Relaxed structures from a DFT study of Si on As's site at the As core of the Frank partial of vacancy type in GaAs (F-43m)

They can include metastable forms and reference structures, such as a clean host or a free molecule. Learned potentials proposed many of the starting structures, and made any amorphous part.

Carriers that the clean core traps (308 As and 308 Ga atoms, charge -2), relaxed in r2SCAN:
616
Lattice="21.3215 -21.2769 -1.8854 20.0624 21.2769 1.9412 0 0 16.0337" pbc="T T T"
As 23.978 -11.877 0.048
Ga 26.299 -11.04 0.029
As 26.299 -8.58 0.031
Ga 28.547 -7.607 0.01
As 33.074 -7.441 0.035
Ga 7.866 -6.638 0.044
As 28.522 -5.198 0.022
Ga 24.012 -4.541 0.039
As 7.911 -4.173 0.036
Ga 30.567 -3.868 0.032
As 35.286 -3.726 0.05
Ga 10.277 -3.615 -0.037
Ga 3.357 -2.962 0.029
As 24.088 -2.107 0.037
Ga 29.54 -1.694 0.045
Ga 26.356 -1.232 0.021
As 3.497 -0.478 0.042
As 37.713 -0.349 0.048
As 19.108 -18.341 0.089
Ga 21.496 -17.581 0.091
As 21.587 -15.118 0.07
Ga 23.949 -14.343 0.06
Ga 16.949 -14.101 0.075
As 17.005 -11.636 0.068
Ga 19.353 -10.949 0.062
Ga 12.431 -10.406 0.075
As 19.383 -8.499 0.06
As 12.447 -7.954 0.086
Ga 21.707 -7.755 0.05
Ga 14.814 -7.392 0.056
Ga 35.274 -6.25 0.055
As 21.711 -5.31 0.051
As 14.846 -4.962 0.057
Ga 17.189 -4.326 0.064
Ga 37.641 -2.846 0.056
As 17.236 -1.908 0.086
Ga 19.549 -1.172 0.066
Ga 12.684 -0.601 0.089
Ga 14.943 2.12 0.212
As 12.588 1.736 0.857
Ga 9.48 7.572 1.804
As 7.371 6.176 1.936
As 14.084 7.658 1.925
As 9.542 10.033 1.877
As 16.306 11.029 1.95
Ga 11.686 11.347 1.917
Ga 27.471 -14.297 2.033
As 27.486 -11.791 2.038
Ga 29.694 -10.617 2.016
As 29.77 -8.156 2.031
Ga 25.16 -7.763 2.038
Ga 31.893 -6.771 2.043
As 25.156 -5.311 2.04
Ga 27.418 -4.379 2.025
As 31.9 -4.264 2.036
As 4.499 -3.848 2.033
Ga 34.057 -2.924 2.047
As 27.724 -1.947 2.028
Ga 22.983 -1.249 2.046
As 7.151 -0.681 2.042
As 34.073 -0.294 2.04
Ga 4.811 0.305 2.028
Ga 38.954 0.455 2.049
Ga 31.882 0.999 2.031
As 22.986 1.179 2.044
Ga 25.297 1.948 2.033
As 4.975 2.807 2.005
As 32.159 3.48 2.021
Ga 7.388 3.601 2.009
Ga 34.544 4.035 2.022
As 25.3 4.355 2.024
As 18.53 4.525 2.046
Ga 27.646 4.921 2.021
Ga 20.818 5.302 2.028
As 34.654 6.52 2.012
As 27.724 7.355 2.006
As 20.841 7.741 1.996
Ga 30.103 7.859 2.008
Ga 23.155 8.477 1.999
Ga 16.326 8.584 1.968
As 30.126 10.312 1.999
As 23.186 10.92 1.984
Ga 25.526 11.6 1.989
Ga 18.609 11.866 1.967
As 25.563 14.046 1.979
As 18.638 14.323 1.956
Ga 20.978 15.102 1.968
As 21.048 17.561 1.958
As 22.682 -18.41 2.098
Ga 17.941 -17.489 2.092
As 25.126 -15.156 2.066
As 18.067 -15.01 2.079
Ga 20.43 -14.278 2.076
As 20.486 -11.814 2.066
As 13.549 -11.337 2.069
Ga 22.825 -11.047 2.055
Ga 15.902 -10.717 2.072
As 22.848 -8.587 2.052
As 15.924 -8.268 2.072
As 8.959 -7.577 2.052
Ga 18.271 -7.622 2.065
Ga 11.307 -6.969 2.059
As 18.294 -5.186 2.068
As 11.324 -4.491 2.062
Ga 20.608 -4.455 2.057
Ga 13.731 -4.115 2.062
Ga 6.886 -3.179 2.05
As 20.679 -2.017 2.06
As 13.699 -1.722 2.07
Ga 16.072 -1.073 2.079
As 16.246 1.319 2.091
Ga 18.512 2.094 2.06
Ga 13.975 5.259 2.13
As 11.557 4.752 2.518
As 12.738 1.492 3.378
As 10.852 6.886 3.681
Ga 12.895 8.284 3.913
As 12.894 10.72 3.927
As 15.151 14.256 3.945
As 17.506 17.601 3.948
As 19.968 20.874 3.946
Ga 26.288 -11.041 4.042
As 26.291 -8.578 4.045
As 12.449 -7.942 4.042
Ga 28.524 -7.577 4.027
As 33.08 -7.455 4.045
As 28.508 -5.177 4.036
Ga 24.014 -4.543 4.047
Ga 30.564 -3.867 4.037
As 35.286 -3.728 4.048
Ga 3.353 -2.965 4.029
Ga 29.537 -1.692 4.021
Ga 26.361 -1.241 4.047
As 3.492 -0.482 4.002
Ga 1.16 0.393 3.995
As 30.545 0.502 4.04
Ga 35.365 0.522 4.036
As 26.397 1.144 4.046
Ga 21.855 2.017 4.049
Ga 15.025 2.118 4.026
As 8.558 2.605 4.042
As 35.62 3.053 4.032
Ga 3.756 3.642 3.99
As 28.737 4.112 4.044
As 21.91 4.452 4.038
Ga 31.124 4.478 4.038
Ga 24.218 5.188 4.043
Ga 17.419 5.346 4.049
As 31.211 6.935 4.018
Ga 33.575 7.481 4.018
As 24.27 7.618 4.003
As 17.431 7.781 3.993
Ga 26.609 8.271 3.989
Ga 19.726 8.584 4.001
As 26.642 10.704 3.987
As 19.745 11.033 3.979
Ga 29.017 11.244 3.998
Ga 15.131 11.776 3.955
Ga 22.071 11.792 3.986
As 22.118 14.247 3.975
Ga 24.471 14.96 3.984
Ga 17.467 15.131 3.958
Ga 19.873 18.398 3.956
As 19.11 -18.342 4.1
Ga 21.499 -17.586 4.103
As 21.587 -15.121 4.083
Ga 23.948 -14.348 4.073
Ga 16.947 -14.106 4.081
As 23.971 -11.88 4.061
As 17.005 -11.641 4.073
Ga 19.353 -10.95 4.07
Ga 12.437 -10.393 4.058
As 19.384 -8.5 4.067
Ga 21.708 -7.757 4.058
Ga 14.813 -7.371 4.081
Ga 7.865 -6.65 4.061
Ga 35.278 -6.254 4.058
As 21.713 -5.312 4.059
As 14.837 -4.936 4.09
Ga 17.186 -4.324 4.074
As 7.904 -4.188 4.065
Ga 37.641 -2.847 4.063
As 24.09 -2.109 4.052
As 17.237 -1.906 4.064
Ga 19.549 -1.166 4.054
Ga 12.693 -0.792 4.129
As 37.713 -0.349 4.052
Ga 8.238 0.101 4.149
As 19.556 1.265 4.09
As 15.158 4.512 4.093
Ga 10.27 -3.654 4.167
Ga 11.039 3.1 4.245
As 10.342 -1.242 4.809
Ga 28.615 1.82 4.8
Ga 9.562 7.34 5.796
As 9.605 9.891 5.839
As 7.355 6.143 5.902
Ga 11.687 11.326 5.926
Ga 27.506 -14.316 6.048
As 27.497 -11.805 6.036
Ga 29.725 -10.66 5.961
As 29.78 -8.18 6.007
Ga 25.157 -7.759 6.05
Ga 31.897 -6.772 6.041
Ga 27.418 -4.373 6.045
As 31.897 -4.258 6.043
As 4.469 -3.859 6.041
As 27.746 -1.944 6.046
As 34.134 -0.328 6.048
Ga 4.668 0.328 6.026
Ga 31.942 0.876 6.041
Ga 25.222 1.909 6.039
As 4.956 2.812 5.995
As 32.156 3.414 6.03
Ga 7.382 3.596 6.017
Ga 34.528 4.026 6.034
As 25.34 4.338 6.029
Ga 27.67 5.056 6.025
Ga 20.802 5.29 6.044
As 34.651 6.513 6.024
As 13.991 7.538 5.95
As 27.71 7.453 6.013
As 20.853 7.733 6.001
Ga 30.105 7.882 6.015
Ga 16.243 8.522 5.989
Ga 23.165 8.477 6.006
As 30.132 10.333 6.007
As 23.188 10.917 5.991
As 16.282 10.986 5.967
Ga 25.531 11.58 5.997
Ga 18.588 11.845 5.979
As 25.564 14.031 5.991
As 18.627 14.309 5.967
Ga 20.968 15.094 5.975
As 21.042 17.556 5.964
As 22.693 -18.408 6.112
Ga 17.939 -17.488 6.1
As 25.144 -15.155 6.076
As 18.064 -15.008 6.088
Ga 20.426 -14.277 6.084
As 20.484 -11.812 6.075
As 13.539 -11.318 6.075
Ga 22.822 -11.044 6.065
Ga 15.9 -10.73 6.077
As 22.847 -8.585 6.062
As 15.926 -8.287 6.074
As 8.974 -7.584 6.065
Ga 18.27 -7.628 6.072
Ga 11.357 -7.095 6.074
As 25.157 -5.307 6.052
As 18.29 -5.193 6.074
As 11.408 -4.672 6.08
Ga 20.604 -4.461 6.063
Ga 13.741 -4.013 6.097
Ga 6.836 -3.176 6.056
Ga 34.076 -2.944 6.054
As 20.651 -2.026 6.065
As 13.846 -1.571 6.137
Ga 22.96 -1.259 6.053
Ga 16.193 -1.032 6.084
As 6.917 -0.657 6.08
Ga 38.962 0.453 6.059
As 22.941 1.168 6.05
As 16.049 1.371 6.129
Ga 18.38 2.11 6.078
As 18.502 4.536 6.073
Ga 13.884 5.087 6.082
As 12.1 3.449 6.388
As 10.366 -1.192 7.342
Ga 28.616 1.822 7.274
As 10.707 6.892 7.855
Ga 12.818 8.231 7.941
As 12.878 10.688 7.938
Ga 26.299 -11.04 8.046
As 26.299 -8.58 8.048
Ga 28.547 -7.607 8.027
As 28.522 -5.198 8.039
Ga 30.567 -3.867 8.049
Ga 10.276 -3.616 7.98
Ga 3.357 -2.962 8.046
Ga 26.356 -1.232 8.038
Ga 8.3 0.212 7.975
Ga 1.163 0.395 8.034
As 30.543 0.503 8.039
As 26.398 1.15 8.034
As 8.596 2.822 8.034
As 35.62 3.051 8.037
Ga 3.776 3.643 8.003
As 28.735 4.119 8.012
As 21.919 4.449 8.042
Ga 31.125 4.479 8.018
Ga 24.224 5.187 8.017
As 31.21 6.937 8.017
Ga 33.571 7.495 8.023
As 24.267 7.617 8.015
As 17.443 7.781 7.988
Ga 26.607 8.268 8.034
Ga 19.735 8.582 7.995
As 26.639 10.7 8.013
As 19.748 11.03 7.984
Ga 29.011 11.241 8.013
Ga 15.108 11.775 7.961
Ga 22.071 11.788 7.992
As 22.111 14.242 7.982
As 15.146 14.259 7.954
Ga 24.46 14.952 7.988
Ga 17.464 15.136 7.966
As 17.509 17.606 7.956
Ga 19.879 18.403 7.967
As 19.993 20.879 7.957
As 19.108 -18.341 8.106
Ga 21.496 -17.581 8.108
As 21.587 -15.118 8.087
Ga 23.949 -14.343 8.077
Ga 16.949 -14.101 8.092
As 23.978 -11.877 8.065
As 17.005 -11.636 8.085
Ga 19.353 -10.949 8.079
Ga 12.431 -10.407 8.092
As 19.383 -8.499 8.077
As 12.447 -7.955 8.102
Ga 21.707 -7.755 8.067
Ga 14.815 -7.392 8.073
As 33.074 -7.44 8.052
Ga 7.865 -6.639 8.061
Ga 35.275 -6.25 8.072
As 21.711 -5.31 8.068
As 14.846 -4.962 8.074
Ga 24.012 -4.541 8.056
Ga 17.19 -4.327 8.081
As 7.911 -4.173 8.053
As 35.286 -3.725 8.067
Ga 37.642 -2.846 8.073
As 24.088 -2.107 8.054
As 17.236 -1.908 8.103
Ga 29.539 -1.694 8.061
Ga 19.549 -1.173 8.083
Ga 12.686 -0.601 8.105
As 3.497 -0.478 8.059
As 37.713 -0.349 8.065
Ga 35.365 0.521 8.061
As 19.562 1.258 8.052
Ga 21.859 2.015 8.056
Ga 10.679 4.398 8.134
As 15.103 4.524 8.121
Ga 17.377 5.35 8.082
Ga 14.944 2.119 8.228
As 12.589 1.736 8.868
Ga 9.479 7.574 9.822
As 14.085 7.66 9.941
As 9.542 10.035 9.895
Ga 11.687 11.348 9.934
Ga 29.693 -10.616 10.034
As 29.77 -8.156 10.048
Ga 27.418 -4.379 10.042
As 27.724 -1.947 10.044
Ga 4.811 0.305 10.045
Ga 31.882 0.999 10.048
As 4.975 2.808 10.022
As 32.159 3.48 10.037
Ga 7.388 3.602 10.027
Ga 34.544 4.034 10.039
As 25.3 4.356 10.041
Ga 27.646 4.921 10.038
Ga 20.818 5.302 10.045
As 7.371 6.177 9.953
As 34.654 6.52 10.028
As 27.724 7.355 10.022
As 20.842 7.741 10.013
Ga 30.103 7.859 10.025
Ga 23.156 8.477 10.016
Ga 16.327 8.585 9.985
As 30.126 10.312 10.016
As 23.187 10.92 10.001
As 16.306 11.03 9.967
Ga 25.527 11.6 10.006
Ga 18.609 11.866 9.983
As 25.563 14.046 9.995
As 18.638 14.323 9.972
Ga 20.978 15.102 9.984
As 21.048 17.561 9.975
As 22.682 -18.41 10.115
Ga 17.941 -17.489 10.109
As 25.126 -15.156 10.083
As 18.067 -15.01 10.096
Ga 20.43 -14.278 10.093
Ga 27.472 -14.296 10.05
As 20.486 -11.814 10.083
As 27.486 -11.79 10.055
As 13.549 -11.337 10.086
Ga 22.825 -11.047 10.072
Ga 15.902 -10.717 10.089
As 22.848 -8.587 10.069
As 15.925 -8.268 10.089
Ga 25.159 -7.764 10.055
As 8.959 -7.577 10.069
Ga 18.271 -7.622 10.082
Ga 11.308 -6.97 10.076
Ga 31.893 -6.771 10.06
As 25.156 -5.311 10.057
As 18.294 -5.186 10.085
As 11.325 -4.492 10.078
Ga 20.608 -4.455 10.074
As 31.9 -4.264 10.052
Ga 13.731 -4.115 10.079
As 4.5 -3.847 10.05
Ga 6.886 -3.178 10.067
Ga 34.058 -2.924 10.064
As 20.679 -2.018 10.077
As 13.699 -1.722 10.086
Ga 22.983 -1.248 10.063
Ga 16.072 -1.073 10.095
As 7.152 -0.68 10.057
As 34.073 -0.294 10.057
Ga 38.954 0.455 10.066
As 22.986 1.179 10.061
As 16.247 1.319 10.107
Ga 25.297 1.948 10.05
Ga 18.513 2.094 10.077
As 18.531 4.524 10.063
Ga 13.977 5.262 10.146
As 11.558 4.758 10.536
As 12.738 1.494 11.392
As 10.853 6.888 11.698
Ga 12.896 8.286 11.93
As 12.894 10.721 11.943
Ga 28.524 -7.576 12.044
Ga 3.353 -2.965 12.046
Ga 29.536 -1.692 12.04
As 3.493 -0.482 12.019
Ga 1.16 0.393 12.012
Ga 15.025 2.119 12.041
As 35.62 3.053 12.048
Ga 3.756 3.642 12.008
As 31.211 6.935 12.035
Ga 33.575 7.481 12.035
As 24.27 7.618 12.02
As 17.431 7.782 12.01
Ga 26.609 8.271 12.005
Ga 19.726 8.584 12.018
As 26.642 10.704 12.004
As 19.745 11.033 11.995
Ga 29.017 11.244 12.015
Ga 15.131 11.776 11.972
Ga 22.071 11.792 12.003
As 22.118 14.247 11.992
As 15.151 14.256 11.962
Ga 24.471 14.961 12.001
Ga 17.467 15.131 11.975
As 17.506 17.601 11.965
Ga 19.873 18.398 11.973
As 19.968 20.874 11.963
As 19.11 -18.342 12.117
Ga 21.499 -17.586 12.12
As 21.587 -15.121 12.1
Ga 23.948 -14.348 12.09
Ga 16.947 -14.106 12.098
As 23.971 -11.88 12.078
As 17.005 -11.641 12.09
Ga 19.353 -10.95 12.087
Ga 26.288 -11.041 12.059
Ga 12.437 -10.393 12.075
As 26.291 -8.578 12.062
As 19.384 -8.5 12.084
As 12.449 -7.941 12.059
Ga 21.708 -7.757 12.075
As 33.08 -7.455 12.062
Ga 14.813 -7.371 12.099
Ga 7.865 -6.65 12.077
Ga 35.278 -6.254 12.075
As 21.713 -5.312 12.076
As 28.508 -5.177 12.053
As 14.837 -4.936 12.107
Ga 24.014 -4.543 12.064
Ga 17.186 -4.324 12.09
As 7.904 -4.187 12.081
Ga 30.564 -3.867 12.053
As 35.286 -3.728 12.065
Ga 37.641 -2.847 12.08
As 24.09 -2.109 12.068
As 17.237 -1.905 12.08
Ga 19.548 -1.166 12.071
Ga 26.361 -1.241 12.063
Ga 12.692 -0.79 12.144
As 37.713 -0.349 12.069
As 30.545 0.501 12.057
Ga 35.365 0.522 12.053
As 26.398 1.143 12.063
As 19.556 1.265 12.107
Ga 21.855 2.017 12.066
As 8.558 2.606 12.059
As 28.737 4.112 12.061
As 15.158 4.513 12.11
As 21.91 4.452 12.055
Ga 31.124 4.478 12.055
Ga 24.218 5.188 12.06
Ga 17.419 5.347 12.066
Ga 10.271 -3.654 12.183
Ga 8.238 0.101 12.165
Ga 11.038 3.105 12.26
As 10.342 -1.242 12.824
Ga 28.615 1.819 12.817
Ga 9.563 7.34 13.815
As 7.355 6.143 13.919
As 9.605 9.89 13.856
Ga 11.687 11.325 13.944
Ga 29.725 -10.661 13.978
As 29.78 -8.18 14.024
Ga 4.669 0.327 14.043
As 4.956 2.812 14.012
As 32.157 3.414 14.047
Ga 7.382 3.596 14.034
As 25.34 4.338 14.046
Ga 27.67 5.056 14.042
As 34.651 6.513 14.041
As 13.991 7.538 13.967
As 27.71 7.453 14.03
As 20.853 7.733 14.018
Ga 30.105 7.882 14.032
Ga 16.243 8.522 14.006
Ga 23.165 8.477 14.022
As 30.132 10.333 14.024
As 23.188 10.917 14.008
As 16.282 10.987 13.984
Ga 25.531 11.58 14.014
Ga 18.588 11.845 13.996
As 25.565 14.031 14.008
As 18.628 14.309 13.983
Ga 20.968 15.094 13.992
As 21.042 17.556 13.98
As 22.693 -18.408 14.129
Ga 17.939 -17.488 14.117
As 25.144 -15.155 14.093
As 18.064 -15.008 14.105
Ga 20.426 -14.277 14.101
Ga 27.506 -14.316 14.065
As 20.484 -11.812 14.092
As 27.497 -11.805 14.053
As 13.539 -11.317 14.092
Ga 22.822 -11.044 14.082
Ga 15.9 -10.73 14.094
As 22.847 -8.585 14.079
As 15.926 -8.287 14.091
Ga 25.158 -7.759 14.067
As 8.974 -7.584 14.082
Ga 18.27 -7.627 14.089
Ga 11.357 -7.095 14.091
Ga 31.897 -6.773 14.058
As 25.157 -5.307 14.069
As 18.29 -5.193 14.091
As 11.408 -4.671 14.097
Ga 20.604 -4.461 14.08
Ga 27.418 -4.373 14.062
As 31.897 -4.258 14.06
Ga 13.741 -4.011 14.113
As 4.469 -3.86 14.058
Ga 6.836 -3.176 14.073
Ga 34.076 -2.945 14.071
As 20.65 -2.026 14.082
As 27.746 -1.944 14.063
Ga 22.96 -1.259 14.07
Ga 16.192 -1.031 14.101
As 6.917 -0.658 14.095
As 34.134 -0.328 14.065
Ga 38.963 0.453 14.076
Ga 31.942 0.876 14.058
As 22.94 1.168 14.067
As 16.047 1.371 14.146
Ga 25.222 1.909 14.056
Ga 18.378 2.11 14.095
Ga 34.528 4.026 14.051
As 18.502 4.536 14.09
Ga 13.881 5.087 14.097
Ga 20.802 5.29 14.061
As 13.845 -1.569 14.153
As 12.1 3.448 14.399
Ga 28.616 1.822 15.291
As 10.365 -1.191 15.357
As 10.71 6.889 15.872
Ga 8.299 0.211 15.993
Ga 3.777 3.643 16.02
As 28.735 4.119 16.029
Ga 31.125 4.48 16.034
Ga 24.224 5.187 16.034
As 31.21 6.937 16.034
Ga 33.571 7.495 16.04
As 24.267 7.617 16.032
As 17.443 7.781 16.005
Ga 12.818 8.231 15.958
Ga 19.735 8.582 16.012
As 12.879 10.687 15.955
As 26.638 10.7 16.03
As 19.748 11.03 16.001
Ga 29.011 11.242 16.03
Ga 15.108 11.775 15.978
Ga 22.071 11.788 16.009
As 22.111 14.242 15.998
As 15.146 14.259 15.971
Ga 24.46 14.952 16.005
Ga 17.464 15.136 15.983
As 17.509 17.606 15.973
Ga 19.879 18.403 15.984
As 19.993 20.879 15.974
Ga 1.164 0.395 16.051
As 30.543 0.503 16.056
Ga 35.365 0.521 16.078
As 26.398 1.151 16.05
As 19.561 1.259 16.069
Ga 21.859 2.015 16.073
As 8.597 2.82 16.05
As 35.62 3.051 16.054
Ga 10.68 4.393 16.148
As 21.919 4.449 16.059
As 15.102 4.524 16.137
Ga 17.376 5.35 16.099
Ga 26.607 8.268 16.051
